Relaxed structures: R-3m PtCoO2(0001) on P4/nmm PrSF(001)

12 cells of PtCoO2(0001) on 5 of PrSF(001), with [1-210] along [110]; the film is strained by −0.2% and −4.0% in the plane and +1.0% along its normal. The learned potential PET-MAD placed the film on the substrate, for up to three pairs of terminations. DFT then relaxed up to 6 Å on each side of the interface, with the rest of the substrate held and the rest of the film rigid, and the same atoms of each slab alone.

The interface (24 Co, 30 F, 48 O, 30 Pr, 24 Pt and 30 S atoms), relaxed in r2SCAN+rVV10:
186
Lattice="3.9719 3.9719 0 -11.9158 7.9439 0 0 0 44.8" pbc="T T F"
S -5.953 3.972 6.861
S -1.981 3.972 6.861
S 1.99 3.972 6.861
S -9.925 7.944 6.861
S -5.953 7.944 6.861
Pr 0.005 1.98 7.791
Pr -7.938 5.952 7.791
Pr -3.966 5.952 7.791
Pr 0.005 5.952 7.791
Pr -7.938 9.924 7.791
F -1.983 1.982 9.434
F -3.965 3.967 9.435
F 0.007 3.967 9.435
F -5.955 5.954 9.434
F -1.983 5.954 9.434
F -11.909 7.939 9.435
F -7.937 7.939 9.435
F -3.966 7.939 9.435
F -9.927 9.926 9.434
F -5.955 9.926 9.434
Pr -1.985 3.97 11.061
Pr 1.987 3.97 11.061
Pr -9.929 7.942 11.061
Pr -5.957 7.942 11.061
Pr -1.985 7.942 11.061
S 0 1.986 11.93
S -7.944 5.958 11.93
S -3.972 5.958 11.93
S 0 5.958 11.93
S -7.944 9.93 11.93
S -5.958 3.972 14.003
S -1.986 3.972 14.003
S 1.986 3.972 14.003
S -9.93 7.944 14.003
S -5.958 7.944 14.003
Pr 0 1.986 14.849
Pr -7.944 5.958 14.849
Pr -3.972 5.958 14.849
Pr 0 5.958 14.849
Pr -7.944 9.93 14.849
F 0 0 16.431
F -1.986 1.986 16.431
F 1.986 1.986 16.431
F -3.972 3.972 16.431
F 0 3.972 16.431
F -5.958 5.958 16.431
F -1.986 5.958 16.431
F -7.944 7.944 16.431
F -3.972 7.944 16.431
F -5.958 9.93 16.431
Pr -5.958 3.972 18.012
Pr -1.986 3.972 18.012
Pr 1.986 3.972 18.012
Pr -9.93 7.944 18.012
Pr -5.958 7.944 18.012
S 0 1.986 18.858
S -7.944 5.958 18.858
S -3.972 5.958 18.858
S 0 5.958 18.858
S -7.944 9.93 18.858
S -5.958 3.972 20.931
S -1.986 3.972 20.931
S 1.986 3.972 20.931
S -9.93 7.944 20.931
S -5.958 7.944 20.931
Pr -0.001 2.002 21.804
Pr -3.981 5.942 21.77
Pr -7.934 5.968 21.753
Pr 0.016 5.957 21.806
Pr -7.959 9.92 21.768
F -5.954 5.936 23.29
F -7.965 7.947 23.289
F -3.961 7.948 23.337
F -5.955 9.94 23.335
F -1.918 1.978 23.446
F 1.919 2.014 23.42
F -3.941 3.903 23.422
F -0.008 4.038 23.448
F -1.998 5.952 23.415
F -7.95 11.903 23.41
Pr -5.92 7.982 24.876
Pr 2.095 3.956 25.025
Pr -1.999 4.082 25.032
Pr -9.95 7.855 24.966
Pr -2.076 7.923 24.971
S -4.154 5.914 25.701
S -7.837 6.066 25.684
S -7.985 9.749 25.698
S -0.004 2.107 25.96
S 0.133 5.95 25.965
Pt 3.188 3.889 27.816
Pt -2.072 5.184 27.818
Pt -10.019 7.246 27.786
Pt -2.69 7.862 27.787
Pt -5.445 8.463 27.757
Pt 1.224 1.918 27.937
Pt -1.29 2.559 27.932
Pt -4.038 3.211 27.939
Pt 0.57 4.669 27.937
Pt -4.614 5.9 27.913
Pt -7.464 6.445 27.891
Pt -8.006 9.286 27.911
O 1.294 1.918 30.011
O -1.411 2.602 30.005
O -4.057 3.295 30.011
O 0.603 4.563 30.007
O -4.718 5.916 30.006
O -7.358 6.564 29.992
O -8.005 9.204 30.005
O 3.262 3.913 30.071
O -2.061 5.259 30.073
O -9.999 7.214 30.075
O -2.728 7.887 30.076
O -5.356 8.554 30.068
Co -0.272 1.47 31.007
Co -2.928 2.148 30.994
Co 1.728 3.46 31.012
Co -0.943 4.133 31.009
Co -3.591 4.808 31.015
Co -6.245 5.447 31.012
Co -8.886 6.106 31.025
Co -1.613 6.783 31.031
Co -4.251 7.444 31.029
Co -6.885 8.095 31.008
Co -9.533 8.742 31.017
Co -7.548 10.742 31.03
O 0.182 3.008 32.003
O -2.474 3.674 32.005
O -5.122 4.348 32.019
O 2.162 5.004 32.001
O -0.47 5.652 32.008
O -3.128 6.314 32.026
O -5.788 6.98 32.016
O -8.421 7.642 32.018
O -11.074 8.309 32.016
O -3.786 8.964 32.023
O -6.436 9.614 32.024
O -9.09 10.29 32.016
Pt 0.179 3.015 34.02
Pt -2.469 3.677 34.02
Pt -5.117 4.339 34.02
Pt 2.165 5.001 34.02
Pt -0.483 5.663 34.02
Pt -3.131 6.325 34.02
Pt -5.779 6.987 34.02
Pt -8.427 7.649 34.02
Pt -11.075 8.311 34.02
Pt -3.793 8.973 34.02
Pt -6.441 9.635 34.02
Pt -9.089 10.297 34.02
O 0.18 3.023 35.989
O -2.468 3.685 35.989
O -5.116 4.347 35.989
O 2.166 5.009 35.989
O -0.482 5.671 35.989
O -3.13 6.333 35.989
O -5.778 6.995 35.989
O -8.426 7.657 35.989
O -11.074 8.319 35.989
O -3.792 8.981 35.989
O -6.44 9.643 35.989
O -9.088 10.305 35.989
Co 1.298 1.904 37.018
Co -1.35 2.566 37.018
Co -3.998 3.228 37.018
Co 3.284 3.89 37.018
Co 0.636 4.552 37.018
Co -2.012 5.214 37.018
Co -4.66 5.876 37.018
Co -7.308 6.538 37.018
Co -9.956 7.2 37.018
Co -2.674 7.862 37.018
Co -5.322 8.524 37.018
Co -7.97 9.186 37.018
O -0.238 1.453 37.916
O -2.886 2.115 37.916
O 1.748 3.439 37.916
O -0.9 4.101 37.916
O -3.548 4.763 37.916
O -6.195 5.425 37.916
O -8.844 6.087 37.916
O -1.562 6.749 37.916
O -4.21 7.411 37.916
O -6.857 8.073 37.916
O -9.505 8.735 37.916
O -7.519 10.721 37.916

The strained slab of R-3m PtCoO2(0001) alone (24 Co, 48 O and 24 Pt atoms), relaxed in r2SCAN+rVV10:
96
Lattice="3.9719 3.9719 0 -11.9158 7.9439 0 0 0 23.04" pbc="T T F"
Pt 1.269 1.912 6.543
Pt -1.379 2.574 6.543
Pt -4.027 3.236 6.542
Pt 3.255 3.898 6.543
Pt 0.607 4.56 6.543
Pt -2.041 5.222 6.542
Pt -4.689 5.884 6.543
Pt -7.337 6.546 6.542
Pt -9.985 7.208 6.542
Pt -2.703 7.87 6.543
Pt -5.351 8.532 6.543
Pt -7.999 9.194 6.542
O 1.255 1.924 8.629
O -1.393 2.586 8.629
O -4.041 3.248 8.629
O 3.241 3.91 8.629
O 0.593 4.572 8.629
O -2.055 5.234 8.629
O -4.703 5.896 8.629
O -7.351 6.558 8.629
O -9.999 7.22 8.629
O -2.717 7.882 8.629
O -5.365 8.544 8.629
O -8.013 9.206 8.629
Co -0.276 1.469 9.616
Co -2.924 2.131 9.617
Co 1.71 3.455 9.617
Co -0.938 4.117 9.616
Co -3.586 4.779 9.616
Co -6.234 5.441 9.616
Co -8.882 6.103 9.616
Co -1.6 6.765 9.616
Co -4.248 7.427 9.616
Co -6.896 8.089 9.616
Co -9.544 8.751 9.616
Co -7.558 10.737 9.616
O 0.179 3 10.617
O -2.469 3.662 10.617
O -5.117 4.324 10.617
O 2.165 4.986 10.617
O -0.483 5.648 10.617
O -3.131 6.31 10.617
O -5.779 6.972 10.617
O -8.427 7.634 10.617
O -11.075 8.296 10.617
O -3.793 8.958 10.617
O -6.441 9.62 10.617
O -9.089 10.282 10.617
Pt 0.178 3.004 12.626
Pt -2.47 3.666 12.626
Pt -5.118 4.328 12.626
Pt 2.164 4.99 12.626
Pt -0.484 5.652 12.626
Pt -3.132 6.314 12.626
Pt -5.78 6.976 12.626
Pt -8.428 7.638 12.626
Pt -11.076 8.3 12.626
Pt -3.794 8.962 12.626
Pt -6.442 9.624 12.626
Pt -9.09 10.286 12.626
O 0.179 3.012 14.595
O -2.469 3.674 14.595
O -5.117 4.336 14.595
O 2.165 4.998 14.595
O -0.483 5.66 14.595
O -3.131 6.322 14.595
O -5.779 6.984 14.595
O -8.427 7.646 14.595
O -11.075 8.308 14.595
O -3.793 8.97 14.595
O -6.441 9.632 14.595
O -9.089 10.294 14.595
Co 1.296 1.892 15.624
Co -1.352 2.554 15.624
Co -4 3.216 15.624
Co 3.282 3.878 15.624
Co 0.634 4.54 15.624
Co -2.014 5.202 15.624
Co -4.662 5.864 15.624
Co -7.31 6.527 15.624
Co -9.958 7.188 15.624
Co -2.676 7.85 15.624
Co -5.324 8.512 15.624
Co -7.972 9.174 15.624
O -0.239 1.442 16.522
O -2.887 2.104 16.522
O 1.747 3.428 16.522
O -0.901 4.09 16.522
O -3.549 4.752 16.522
O -6.197 5.414 16.522
O -8.845 6.076 16.522
O -1.563 6.738 16.522
O -4.211 7.4 16.522
O -6.859 8.062 16.522
O -9.507 8.724 16.522
O -7.521 10.71 16.522
